Relaxed structures: P63/m Nb3Se4(10-10) on Im-3m Mo(100)

3 cells of Nb3Se4(10-10) on 10 of Mo(100), with [0001] along [03-1]; the film is strained by −1.1% and −4.3% in the plane and +2.4% along its normal. The learned potential PET-MAD placed the film on the substrate, for up to three pairs of terminations. DFT then relaxed up to 6 Å on each side of the interface, with the rest of the substrate held and the rest of the film rigid, and the same atoms of each slab alone.

The interface (80 Mo, 36 Nb and 48 Se atoms), relaxed in r2SCAN+rVV10:
164
Lattice="3.1488 9.4465 0 -9.4465 3.1488 0 0 0 43.2" pbc="T T F"
Mo -4.713 1.579 7.251
Mo -1.565 1.579 7.251
Mo -7.862 4.728 7.251
Mo -4.714 4.728 7.251
Mo -1.565 4.728 7.251
Mo -7.862 7.877 7.251
Mo -4.714 7.877 7.251
Mo -1.565 7.877 7.251
Mo 1.584 7.877 7.251
Mo -4.714 11.026 7.251
Mo -9.444 3.149 8.604
Mo -6.295 3.149 8.604
Mo -3.146 3.149 8.604
Mo 0.003 3.149 8.604
Mo -6.295 6.298 8.604
Mo -3.146 6.298 8.604
Mo 0.003 6.298 8.604
Mo -6.295 9.447 8.604
Mo -3.146 9.447 8.604
Mo 0.003 9.447 8.604
Mo -4.721 1.576 10.264
Mo -1.572 1.576 10.264
Mo -7.87 4.724 10.264
Mo -4.721 4.724 10.264
Mo -1.572 4.724 10.264
Mo -7.87 7.873 10.264
Mo -4.721 7.873 10.264
Mo -1.572 7.873 10.264
Mo 1.577 7.873 10.264
Mo -4.721 11.022 10.264
Mo 0 0 11.797
Mo -6.298 3.149 11.797
Mo -3.149 3.149 11.797
Mo 0 3.149 11.797
Mo -6.298 6.298 11.797
Mo -3.149 6.298 11.797
Mo 0 6.298 11.797
Mo -6.298 9.446 11.797
Mo -3.149 9.446 11.797
Mo 0 9.446 11.797
Mo -1.568 1.571 13.397
Mo -7.875 4.717 13.402
Mo -4.719 4.725 13.391
Mo -1.576 4.737 13.401
Mo 1.569 4.729 13.416
Mo -4.722 7.872 13.412
Mo -1.58 7.87 13.419
Mo 1.567 7.873 13.422
Mo -4.724 11.012 13.427
Mo -1.57 11.014 13.396
Mo -3.137 3.138 14.871
Mo -0.008 3.147 14.916
Mo -6.31 3.151 14.899
Mo -6.326 6.301 14.9
Mo -3.148 6.316 14.935
Mo -6.306 9.442 14.933
Mo 0.007 9.426 14.931
Mo -3.145 9.459 14.942
Mo -6.297 12.574 14.913
Mo -0.002 6.297 14.952
Mo -1.532 1.544 16.52
Mo -4.69 1.58 16.521
Mo -4.745 4.742 16.456
Mo -1.574 4.755 16.522
Mo -4.752 7.882 16.529
Mo -7.875 4.705 16.557
Mo 1.557 4.72 16.591
Mo 1.602 7.832 16.605
Mo -1.586 7.883 16.574
Mo -4.724 11.026 16.598
Mo -3.165 3.173 17.845
Mo -0.039 0.022 17.938
Mo -6.398 6.256 17.941
Mo -6.147 3.168 17.963
Mo -0.079 3.19 17.989
Mo -6.153 9.306 18.015
Mo 0.08 9.401 18.035
Mo -3.318 6.282 18.123
Mo -0.052 6.263 18.073
Mo -3.114 9.54 18.06
Nb -1.931 4.598 19.597
Nb -1.619 7.895 19.637
Nb -3.998 1.8 19.802
Se -5.212 5.693 20.037
Se -4.371 8.761 20.149
Se -6.44 2.583 20.417
Se 0.109 9.166 21.001
Se -2.038 2.746 21.34
Se -0.787 6.048 21.305
Nb -4.456 3.837 21.604
Nb -3.408 6.716 21.566
Nb -2.507 9.848 21.572
Se -6.632 4.411 23.182
Se -5.567 7.515 23.163
Se -4.552 10.652 23.19
Se -4.376 1.853 23.563
Se -3.256 5.023 23.608
Se -2.232 8.158 23.58
Se -0.608 0.616 23.731
Se 0.429 3.769 23.727
Se 1.506 6.932 23.738
Nb -1.896 2.777 24.09
Nb -0.812 5.96 24.1
Nb 0.22 9.1 24.105
Nb -7.75 3.001 25.015
Nb -6.697 6.161 25.029
Nb -5.656 9.284 25.031
Nb -5.105 3.86 25.242
Nb -4.055 7.009 25.242
Nb -3.005 10.158 25.242
Nb -1.521 0.928 26.184
Nb -0.472 4.077 26.184
Nb 0.578 7.226 26.184
Se -2.8 3.105 26.54
Se -1.751 6.254 26.54
Se -0.701 9.403 26.54
Se -8.515 5.012 26.636
Se -7.465 8.161 26.636
Se -6.416 11.31 26.636
Se -6.241 2.486 27.099
Se -5.191 5.635 27.099
Se -4.141 8.784 27.099
Nb -8.432 3.225 28.653
Nb -7.382 6.373 28.653
Nb -6.332 9.522 28.653
Se -1.428 0.919 29.04
Se -0.379 4.068 29.04
Se 0.671 7.217 29.04
Se -6.7 4.393 30.145
Se -5.651 7.541 30.145
Se -4.601 10.69 30.145
Nb 0.304 2.089 30.533
Nb 1.354 5.238 30.533
Nb 2.404 8.387 30.533
Se -1.829 2.796 32.179
Se -0.78 5.945 32.179
Se 0.27 9.094 32.179
Se -5.202 2.167 32.49
Se -8.981 3.429 32.528
Se -4.152 5.316 32.49
Se -7.931 6.578 32.528
Se -3.102 8.464 32.49
Se -6.882 9.727 32.528
Nb -6.516 4.354 32.887
Nb -5.466 7.503 32.887
Nb -4.416 10.652 32.887
Nb -2.955 1.42 34.042
Nb -1.906 4.569 34.042
Nb -0.856 7.718 34.042
Nb -0.23 2.262 34.163
Nb 0.819 5.41 34.163
Nb 1.869 8.559 34.163
Nb -6.025 2.448 34.883
Nb -4.975 5.597 34.883
Nb -3.926 8.746 34.883
Se -7.278 4.613 35.427
Se -6.229 7.762 35.427
Se -5.179 10.911 35.427
Se -3.726 3.428 35.709
Se -2.676 6.576 35.709
Se -1.627 9.725 35.709
Se -1.347 0.886 35.997
Se -0.298 4.035 35.997
Se 0.752 7.183 35.997

The strained slab of P63/m Nb3Se4(10-10) alone (36 Nb and 48 Se atoms), relaxed in r2SCAN+rVV10:
84
Lattice="3.1488 9.4465 0 -9.4465 3.1488 0 0 0 30.24" pbc="T T F"
Nb -3.78 1.652 7.033
Nb -2.73 4.801 7.033
Nb -1.681 7.95 7.033
Se -6.147 2.442 7.156
Se -5.097 5.59 7.156
Se -4.048 8.739 7.156
Se -1.95 2.791 8.39
Se -0.9 5.94 8.39
Se 0.15 9.089 8.39
Nb -4.457 3.628 8.724
Nb -3.408 6.777 8.724
Nb -2.358 9.926 8.724
Se -6.622 4.351 10.346
Se -5.572 7.5 10.346
Se -4.523 10.649 10.346
Se -4.333 1.836 10.8
Se -3.283 4.985 10.801
Se -2.233 8.134 10.8
Se -0.613 0.599 10.907
Se 0.437 3.748 10.907
Se 1.486 6.896 10.907
Nb -1.885 2.772 11.285
Nb -0.835 5.921 11.285
Nb 0.214 9.07 11.285
Nb -7.751 2.978 12.192
Nb -6.702 6.127 12.192
Nb -5.652 9.276 12.192
Nb -5.095 3.835 12.423
Nb -4.045 6.984 12.423
Nb -2.996 10.133 12.423
Nb -1.512 0.903 13.365
Nb -0.462 4.052 13.365
Nb 0.588 7.201 13.365
Se -2.79 3.08 13.72
Se -1.741 6.229 13.72
Se -0.691 9.377 13.72
Se -8.505 4.987 13.817
Se -7.455 8.136 13.817
Se -6.406 11.284 13.817
Se -6.231 2.461 14.28
Se -5.181 5.61 14.28
Se -4.132 8.759 14.28
Nb -8.422 3.2 15.834
Nb -7.372 6.348 15.834
Nb -6.323 9.497 15.834
Se -1.419 0.894 16.221
Se -0.369 4.043 16.221
Se 0.681 7.191 16.221
Se -6.691 4.367 17.326
Se -5.641 7.516 17.326
Se -4.591 10.665 17.326
Nb 0.314 2.064 17.714
Nb 1.364 5.213 17.714
Nb 2.413 8.362 17.714
Se -1.819 2.771 19.36
Se -0.77 5.92 19.36
Se 0.28 9.069 19.36
Se -5.192 2.142 19.671
Se -8.971 3.404 19.709
Se -4.142 5.29 19.671
Se -7.921 6.553 19.709
Se -3.093 8.439 19.671
Se -6.872 9.701 19.709
Nb -6.506 4.329 20.068
Nb -5.456 7.478 20.068
Nb -4.407 10.627 20.068
Nb -2.945 1.395 21.223
Nb -1.896 4.544 21.223
Nb -0.846 7.693 21.223
Nb -0.22 2.236 21.344
Nb 0.829 5.385 21.344
Nb 1.879 8.534 21.344
Nb -6.015 2.423 22.064
Nb -4.966 5.572 22.064
Nb -3.916 8.721 22.064
Se -7.268 4.588 22.608
Se -6.219 7.737 22.608
Se -5.169 10.886 22.608
Se -3.716 3.403 22.89
Se -2.667 6.551 22.89
Se -1.617 9.7 22.89
Se -1.338 0.861 23.178
Se -0.288 4.009 23.178
Se 0.762 7.158 23.178

The interface (80 Mo, 36 Nb and 48 Se atoms), relaxed in r2SCAN+rVV10:
164
Lattice="3.1488 9.4465 0 -9.4465 3.1488 0 0 0 43.2" pbc="T T F"
Mo -4.713 1.579 7.253
Mo -1.565 1.579 7.253
Mo -7.862 4.728 7.253
Mo -4.714 4.728 7.253
Mo -1.565 4.728 7.253
Mo -7.862 7.877 7.253
Mo -4.714 7.877 7.253
Mo -1.565 7.877 7.253
Mo 1.584 7.877 7.253
Mo -4.714 11.026 7.253
Mo -9.444 3.149 8.605
Mo -6.295 3.149 8.605
Mo -3.146 3.149 8.605
Mo 0.003 3.149 8.605
Mo -6.295 6.298 8.605
Mo -3.146 6.298 8.605
Mo 0.003 6.298 8.605
Mo -6.295 9.447 8.605
Mo -3.146 9.447 8.605
Mo 0.003 9.447 8.605
Mo -4.721 1.576 10.265
Mo -1.572 1.576 10.265
Mo -7.87 4.724 10.265
Mo -4.721 4.724 10.265
Mo -1.572 4.724 10.265
Mo -7.87 7.873 10.265
Mo -4.721 7.873 10.265
Mo -1.572 7.873 10.265
Mo 1.577 7.873 10.265
Mo -4.721 11.022 10.265
Mo 0 0 11.799
Mo -6.298 3.149 11.799
Mo -3.149 3.149 11.799
Mo 0 3.149 11.799
Mo -6.298 6.298 11.799
Mo -3.149 6.298 11.799
Mo 0 6.298 11.799
Mo -6.298 9.446 11.799
Mo -3.149 9.446 11.799
Mo 0 9.446 11.799
Mo -1.574 1.575 13.385
Mo -7.875 4.738 13.417
Mo -4.723 4.734 13.412
Mo -1.564 4.725 13.421
Mo -7.864 7.875 13.435
Mo -4.715 7.872 13.428
Mo -1.567 7.858 13.418
Mo 1.584 7.861 13.405
Mo -4.719 11.019 13.406
Mo -1.581 11.018 13.395
Mo -9.426 3.158 14.904
Mo -6.309 3.162 14.898
Mo -3.146 3.159 14.876
Mo 0.011 3.16 14.937
Mo -6.293 6.302 14.944
Mo -3.15 6.297 14.927
Mo -6.283 9.439 14.942
Mo -3.146 9.437 14.931
Mo -0.002 9.438 14.893
Mo 0.014 6.279 14.95
Mo -1.616 1.571 16.468
Mo -4.773 4.706 16.545
Mo -1.585 4.708 16.546
Mo 1.654 7.84 16.497
Mo -1.534 7.857 16.539
Mo -1.631 11.018 16.482
Mo -4.677 11.057 16.535
Mo -7.885 4.764 16.59
Mo -7.83 7.899 16.619
Mo -4.679 7.871 16.605
Mo -3.252 3.056 17.854
Mo 0.135 9.383 17.913
Mo -0.027 3.088 18.045
Mo -6.399 3.18 17.963
Mo -3.122 6.217 17.971
Mo -6.302 6.435 18.049
Mo 3.021 9.465 17.993
Mo 0.108 6.392 18.117
Mo -2.947 9.472 18.104
Mo -6.008 9.609 18.106
Se -1.013 10.517 19.837
Se -1.928 7.316 19.867
Se 1.354 7.925 19.9
Se -2.982 4.184 20.021
Se -0.676 1.533 20.093
Se 0.282 4.69 20.167
Se -4.423 9.711 20.284
Se -5.364 6.619 20.444
Se -6.423 3.455 20.495
Nb -7.767 5.645 20.737
Nb -6.781 8.723 20.714
Nb -5.632 11.889 20.678
Nb -2.062 9.038 21.739
Nb -4.137 2.752 21.779
Nb -3.08 5.958 21.776
Nb 0.603 9.877 21.833
Nb -1.426 3.605 21.935
Nb -0.387 6.736 21.868
Nb -5.272 10.057 22.824
Nb -7.361 3.775 22.899
Nb -6.311 6.934 22.88
Se 2.883 9.103 23.095
Se 0.806 2.805 23.188
Se 1.834 5.967 23.179
Se -3.866 7.901 23.335
Se -2.826 11.01 23.331
Se -4.901 4.733 23.351
Se -0.49 8.506 23.723
Se -2.571 2.175 23.752
Se -1.517 5.373 23.768
Nb -4.803 2.939 25.324
Nb -3.753 6.088 25.324
Nb -2.704 9.237 25.324
Se -7.246 3.782 25.711
Se -6.196 6.931 25.711
Se -5.147 10.08 25.711
Se -3.071 4.107 26.816
Se -2.022 7.256 26.816
Se -0.972 10.404 26.816
Nb -5.513 4.952 27.203
Nb -4.463 8.101 27.203
Nb -3.414 11.25 27.203
Se -7.712 5.69 28.761
Se -6.662 8.839 28.761
Se -5.613 11.987 28.761
Se -5.434 3.164 29.219
Se -4.384 6.313 29.219
Se -3.335 9.461 29.219
Se -1.702 1.924 29.317
Se -0.653 5.073 29.317
Se 0.397 8.222 29.317
Nb -2.981 4.103 29.672
Nb -1.931 7.252 29.672
Nb -0.881 10.401 29.672
Nb -8.842 4.316 30.616
Nb -7.793 7.465 30.616
Nb -6.743 10.614 30.616
Nb -6.183 5.176 30.831
Nb -5.133 8.325 30.831
Nb -4.084 11.473 30.831
Nb -2.608 2.233 31.761
Nb -1.558 5.382 31.761
Nb -0.509 8.531 31.761
Se -3.89 4.409 32.117
Se -2.841 7.558 32.117
Se -1.791 10.707 32.117
Se -0.158 3.167 32.224
Se 0.892 6.316 32.224
Se 1.942 9.464 32.224
Se -7.312 3.803 32.685
Se -6.263 6.952 32.685
Se -5.213 10.101 32.685
Nb -0.042 1.381 34.251
Nb 1.007 4.53 34.251
Nb 2.057 7.679 34.251
Se -2.549 2.21 34.614
Se -1.5 5.359 34.614
Se -0.45 8.508 34.614
Se -7.785 5.711 35.827
Se -6.735 8.86 35.827
Se -5.686 12.008 35.827
Nb -0.697 3.344 35.976
Nb 0.352 6.493 35.976
Nb 1.402 9.642 35.976

The strained slab of P63/m Nb3Se4(10-10) alone (36 Nb and 48 Se atoms), relaxed in r2SCAN+rVV10:
84
Lattice="3.1488 9.4465 0 -9.4465 3.1488 0 0 0 30.24" pbc="T T F"
Se -3.061 4.108 7.031
Se -2.012 7.257 7.031
Se -0.962 10.405 7.031
Se -0.738 1.584 7.309
Se 0.312 4.733 7.309
Se 1.361 7.882 7.309
Se -6.639 3.551 7.604
Se -5.589 6.7 7.604
Se -4.539 9.849 7.604
Nb -7.894 5.719 8.147
Nb -6.844 8.868 8.147
Nb -5.795 12.017 8.147
Nb -4.268 2.761 8.862
Nb -3.219 5.91 8.862
Nb -2.169 9.059 8.862
Nb -1.459 3.574 8.97
Nb -0.409 6.723 8.97
Nb 0.64 9.871 8.97
Nb -7.427 3.817 10.144
Nb -6.378 6.966 10.144
Nb -5.328 10.115 10.144
Se -4.959 4.741 10.514
Se -3.909 7.89 10.514
Se -2.86 11.039 10.514
Se 0.721 2.851 10.574
Se 1.77 6 10.574
Se 2.82 9.148 10.574
Se -2.678 2.23 10.832
Se -1.628 5.378 10.832
Se -0.579 8.527 10.832
Nb -4.769 2.922 12.526
Nb -3.719 6.071 12.526
Nb -2.67 9.22 12.526
Se -7.212 3.766 12.913
Se -6.162 6.914 12.913
Se -5.113 10.063 12.913
Se -3.038 4.09 14.018
Se -1.988 7.239 14.018
Se -0.938 10.388 14.018
Nb -5.479 4.936 14.406
Nb -4.43 8.085 14.406
Nb -3.38 11.234 14.406
Se -7.678 5.673 15.963
Se -6.629 8.822 15.963
Se -5.579 11.971 15.963
Se -5.4 3.147 16.422
Se -4.35 6.296 16.422
Se -3.301 9.445 16.422
Se -1.669 1.908 16.52
Se -0.619 5.056 16.52
Se 0.431 8.205 16.52
Nb -2.947 4.087 16.875
Nb -1.897 7.236 16.875
Nb -0.848 10.384 16.875
Nb -8.808 4.3 17.818
Nb -7.759 7.449 17.818
Nb -6.709 10.597 17.818
Nb -6.149 5.159 18.033
Nb -5.1 8.308 18.033
Nb -4.05 11.457 18.033
Nb -2.574 2.217 18.963
Nb -1.525 5.366 18.963
Nb -0.475 8.515 18.963
Se -3.856 4.393 19.319
Se -2.807 7.542 19.319
Se -1.757 10.691 19.319
Se -0.124 3.15 19.427
Se 0.926 6.299 19.427
Se 1.975 9.448 19.427
Se -7.278 3.787 19.887
Se -6.229 6.936 19.887
Se -5.179 10.085 19.887
Nb -0.008 1.365 21.453
Nb 1.041 4.514 21.453
Nb 2.091 7.662 21.453
Se -2.515 2.194 21.817
Se -1.466 5.343 21.817
Se -0.416 8.491 21.817
Se -7.751 5.694 23.03
Se -6.702 8.843 23.03
Se -5.652 11.992 23.03
Nb -0.664 3.328 23.178
Nb 0.386 6.476 23.178
Nb 1.436 9.625 23.178
